Relaxed structures from a DFT study of SiHI2 adsorbed on Ru/Si-terminated CsCl-type RuSi(110)

They can include metastable forms and reference structures, such as a clean host or a free molecule. Learned potentials proposed many of the starting structures, and made any amorphous part.

A slab (HI2Ru32Si33), relaxed in rev-vdW-DF2 with the first 32 atoms held:
68
Lattice="10.1525 0 0 -3.3842 9.5719 0 0 0 22.5" pbc="T T F"
Ru 0.846 1.196 6
Si 3.384 1.196 6
Ru 5.922 1.196 6
Si 8.46 1.196 6
Si 0 3.59 6
Ru 2.538 3.59 6
Si 5.076 3.59 6
Ru 7.614 3.59 6
Ru -0.846 5.982 6
Si 1.692 5.982 6
Ru 4.23 5.982 6
Si 6.768 5.982 6
Si -1.692 8.375 6
Ru 0.846 8.375 6
Si 3.384 8.375 6
Ru 5.922 8.375 6
Si 0 0 8.072
Ru 2.538 0 8.072
Si 5.076 0 8.072
Ru 7.614 0 8.072
Ru -0.846 2.393 8.072
Si 1.692 2.393 8.072
Ru 4.23 2.393 8.072
Si 6.768 2.393 8.072
Si -1.692 4.786 8.072
Ru 0.846 4.786 8.072
Si 3.384 4.786 8.072
Ru 5.922 4.786 8.072
Ru -2.538 7.179 8.072
Si 0 7.179 8.072
Ru 2.538 7.179 8.072
Si 5.076 7.179 8.072
Ru 0.817 1.214 10.127
Ru 5.923 1.198 10.08
Ru 2.489 3.624 10.125
Ru 7.641 3.559 10.11
Ru -0.848 5.981 10.125
Ru 4.235 5.985 10.091
Ru 5.97 8.347 10.125
Ru 0.843 8.377 10.08
Si 3.386 1.202 10.176
Si 8.456 1.178 10.198
Si -0.008 3.566 10.207
Si 5.064 3.587 10.169
Si 1.716 6.006 10.173
Si 6.756 5.98 10.2
Si -1.686 8.386 10.204
Si 3.387 8.376 10.166
Ru 2.57 0.026 12.126
Ru 4.23 2.406 12.118
Ru 5.9 4.746 12.117
Si 8.408 4.768 12.116
Ru 2.552 7.194 12.121
Ru 4.21 9.543 12.112
Ru 9.305 2.374 12.236
Ru 0.807 4.81 12.242
Ru -2.529 7.176 12.232
Si 0.04 7.227 12.155
Si 6.768 9.557 12.235
Si 5.092 0.039 12.329
Si 6.731 2.35 12.266
Si 1.732 2.422 12.271
Si 3.354 4.778 12.307
Si 5.074 7.158 12.281
Si 0.198 4.987 14.475
I -1.88 6.669 14.927
I -0.865 2.665 15.056
H 0.905 5.295 15.763

A slab (HI2Ru32Si33), relaxed in rev-vdW-DF2 with the first 32 atoms held:
68
Lattice="10.1525 0 0 -3.3842 9.5719 0 0 0 22.5" pbc="T T F"
Ru 0.846 1.196 6
Si 3.384 1.196 6
Ru 5.922 1.196 6
Si 8.46 1.196 6
Si 0 3.59 6
Ru 2.538 3.59 6
Si 5.076 3.59 6
Ru 7.614 3.59 6
Ru -0.846 5.982 6
Si 1.692 5.982 6
Ru 4.23 5.982 6
Si 6.768 5.982 6
Si -1.692 8.375 6
Ru 0.846 8.375 6
Si 3.384 8.375 6
Ru 5.922 8.375 6
Si 0 0 8.072
Ru 2.538 0 8.072
Si 5.076 0 8.072
Ru 7.614 0 8.072
Ru -0.846 2.393 8.072
Si 1.692 2.393 8.072
Ru 4.23 2.393 8.072
Si 6.768 2.393 8.072
Si -1.692 4.786 8.072
Ru 0.846 4.786 8.072
Si 3.384 4.786 8.072
Ru 5.922 4.786 8.072
Ru -2.538 7.179 8.072
Si 0 7.179 8.072
Ru 2.538 7.179 8.072
Si 5.076 7.179 8.072
Ru 0.845 1.201 10.088
Ru 5.923 1.197 10.085
Ru 2.499 3.615 10.129
Ru 7.619 3.59 10.088
Ru -0.809 5.955 10.129
Ru 4.218 5.994 10.111
Ru 0.86 8.368 10.111
Ru 5.923 8.376 10.085
Si 3.385 1.198 10.179
Si 8.458 1.193 10.176
Si -0.018 3.564 10.181
Si 5.088 3.583 10.182
Si 1.697 5.99 10.205
Si 6.769 5.984 10.179
Si -1.702 8.384 10.182
Si 3.404 8.403 10.154
Ru 2.53 0.033 12.127
Ru 4.233 2.367 12.123
Ru 9.292 2.372 12.125
Ru 5.956 4.788 12.126
Ru 7.589 7.172 12.124
Ru 4.22 9.557 12.118
Si 3.466 4.75 12.197
Ru 2.516 7.148 12.206
Si -0.062 7.244 12.197
Si 1.69 2.404 12.279
Si 6.754 2.387 12.263
Si -1.681 4.787 12.279
Ru 0.844 4.784 12.278
Si 5.051 7.159 12.316
Si 1.683 9.542 12.316
Si 6.768 9.557 12.263
H 0.8 4.726 14.002
Si 1.799 6.135 14.223
I 3.391 4.982 15.786
I 0.178 7.258 15.781

A slab (HI2Ru32Si33), relaxed in rev-vdW-DF2 with the first 32 atoms held:
68
Lattice="10.1525 0 0 -3.3842 9.5719 0 0 0 22.5" pbc="T T F"
Ru 0.846 1.196 6
Si 3.384 1.196 6
Ru 5.922 1.196 6
Si 8.46 1.196 6
Si 0 3.59 6
Ru 2.538 3.59 6
Si 5.076 3.59 6
Ru 7.614 3.59 6
Ru -0.846 5.982 6
Si 1.692 5.982 6
Ru 4.23 5.982 6
Si 6.768 5.982 6
Si -1.692 8.375 6
Ru 0.846 8.375 6
Si 3.384 8.375 6
Ru 5.922 8.375 6
Si 0 0 8.072
Ru 2.538 0 8.072
Si 5.076 0 8.072
Ru 7.614 0 8.072
Ru -0.846 2.393 8.072
Si 1.692 2.393 8.072
Ru 4.23 2.393 8.072
Si 6.768 2.393 8.072
Si -1.692 4.786 8.072
Ru 0.846 4.786 8.072
Si 3.384 4.786 8.072
Ru 5.922 4.786 8.072
Ru -2.538 7.179 8.072
Si 0 7.179 8.072
Ru 2.538 7.179 8.072
Si 5.076 7.179 8.072
Ru 0.896 1.161 10.125
Ru 5.896 1.227 10.111
Ru 2.567 3.572 10.127
Ru 7.614 3.588 10.08
Ru -0.844 5.981 10.08
Ru 4.182 6.011 10.125
Ru 0.848 8.378 10.126
Ru 5.918 8.373 10.091
Si 3.393 1.22 10.207
Si 8.473 1.199 10.169
Si -0.002 3.583 10.176
Si 5.081 3.608 10.198
Si 1.686 5.972 10.205
Si 6.765 5.982 10.167
Si -1.716 8.351 10.173
Si 3.397 8.378 10.201
Si 5.129 0.018 12.116
Ru 7.636 0.041 12.118
Ru 9.308 2.379 12.119
Ru 0.813 4.761 12.127
Ru 5.943 4.815 12.112
Ru 7.6 7.163 12.121
Ru 4.231 2.412 12.237
Si 3.384 4.801 12.236
Si -0.04 7.131 12.154
Ru 2.529 7.182 12.233
Ru -0.807 9.548 12.244
Si 0.031 0.008 12.308
Si 1.653 2.364 12.271
Si 6.806 2.438 12.267
Si 8.444 4.745 12.331
Si 5.078 7.201 12.281
Si -0.194 9.369 14.477
I 1.88 7.684 14.931
I 4.246 2.123 15.057
H -0.901 9.061 15.765

A slab (HI2Ru32Si33), relaxed in rev-vdW-DF2 with the first 32 atoms held:
68
Lattice="10.1525 0 0 -3.3842 9.5719 0 0 0 22.5" pbc="T T F"
Ru 0.846 1.196 6
Si 3.384 1.196 6
Ru 5.922 1.196 6
Si 8.46 1.196 6
Si 0 3.59 6
Ru 2.538 3.59 6
Si 5.076 3.59 6
Ru 7.614 3.59 6
Ru -0.846 5.982 6
Si 1.692 5.982 6
Ru 4.23 5.982 6
Si 6.768 5.982 6
Si -1.692 8.375 6
Ru 0.846 8.375 6
Si 3.384 8.375 6
Ru 5.922 8.375 6
Si 0 0 8.072
Ru 2.538 0 8.072
Si 5.076 0 8.072
Ru 7.614 0 8.072
Ru -0.846 2.393 8.072
Si 1.692 2.393 8.072
Ru 4.23 2.393 8.072
Si 6.768 2.393 8.072
Si -1.692 4.786 8.072
Ru 0.846 4.786 8.072
Si 3.384 4.786 8.072
Ru 5.922 4.786 8.072
Ru -2.538 7.179 8.072
Si 0 7.179 8.072
Ru 2.538 7.179 8.072
Si 5.076 7.179 8.072
Ru 0.849 1.198 10.125
Ru 5.917 1.194 10.091
Ru 2.512 3.62 10.11
Ru 7.665 3.554 10.125
Ru -0.817 5.965 10.127
Ru 4.23 5.981 10.08
Ru 0.798 8.404 10.125
Ru 5.925 8.373 10.08
Si 3.397 1.199 10.2
Si 8.437 1.172 10.173
Si 0.009 3.612 10.207
Si 5.089 3.592 10.169
Si 1.697 6.001 10.198
Si 6.767 5.976 10.176
Si -1.698 8.364 10.204
Si 3.381 8.375 10.166
Si 1.745 2.411 12.115
Ru 4.252 2.434 12.118
Ru 5.923 4.773 12.119
Ru 2.559 7.208 12.112
Ru 7.582 7.153 12.127
Ru 4.216 9.556 12.121
Ru 2.529 0.003 12.232
Ru -0.806 2.369 12.243
Ru 0.848 4.805 12.236
Si 0.001 7.194 12.236
Si 6.729 9.523 12.153
Si 5.079 0.022 12.28
Si 6.799 2.4 12.307
Si 3.422 4.83 12.266
Si 8.421 4.757 12.271
Si 5.061 7.139 12.33
Si -0.194 2.19 14.475
I 1.882 0.509 14.927
I 0.865 4.514 15.056
H 9.247 1.882 15.761
